Relaxed structures: V3CoGaSe8

In V3CoGaSe8, one Se atom in 16 (next to 1 Ga and 3 V) was replaced by P or As. All runs used one cell of 26 atoms, in which the atoms and the lattice relaxed.

P substituting for Se (next to 1 Ga and 3 V) in V3CoGaSe8 (R3m), 1 in 16, spin-polarized, relaxed in PBEsol:
{"group": "R3m", "cell": {"a": 7.006, "c": 34.318}, "sites": [["Co", "3a", 0, 0, 0.4992], ["Co", "3a", 0, 0, 0.9998], ["Ga", "3a", 0, 0, 0.191], ["Ga", "3a", 0, 0, 0.6957], ["P", "3a", 0, 0, 0.1246], ["Se", "3a", 0, 0, 0.3817], ["Se", "3a", 0, 0, 0.6267], ["Se", "3a", 0, 0, 0.8786], ["Se", "9b", 0.1757, 0.3515, 0.9687], ["Se", "9b", 0.1771, 0.3541, 0.4692], ["Se", "9b", 0.1857, 0.3715, 0.2179], ["Se", "9b", 0.1874, 0.3748, 0.7183], ["V", "9b", 0.1916, 0.3832, 0.0975], ["V", "9b", 0.1979, 0.3957, 0.5958]]}

As substituting for Se (next to 1 Ga and 3 V) in V3CoGaSe8 (R3m), 1 in 16, spin-polarized, relaxed in PBEsol:
{"group": "R3m", "cell": {"a": 7.032, "c": 34.409}, "sites": [["As", "3a", 0, 0, 0.8741], ["Co", "3a", 0, 0, 0.0002], ["Co", "3a", 0, 0, 0.5014], ["Ga", "3a", 0, 0, 0.3041], ["Ga", "3a", 0, 0, 0.8056], ["Se", "3a", 0, 0, 0.1211], ["Se", "3a", 0, 0, 0.373], ["Se", "3a", 0, 0, 0.6196], ["Se", "9b", 0.0171, 0.5085, 0.3646], ["Se", "9b", 0.0189, 0.5095, 0.8648], ["Se", "9b", 0.0402, 0.5201, 0.1149], ["Se", "9b", 0.0417, 0.5209, 0.6152], ["V", "9b", 0.0552, 0.5276, 0.2368], ["V", "9b", 0.062, 0.531, 0.7373]]}
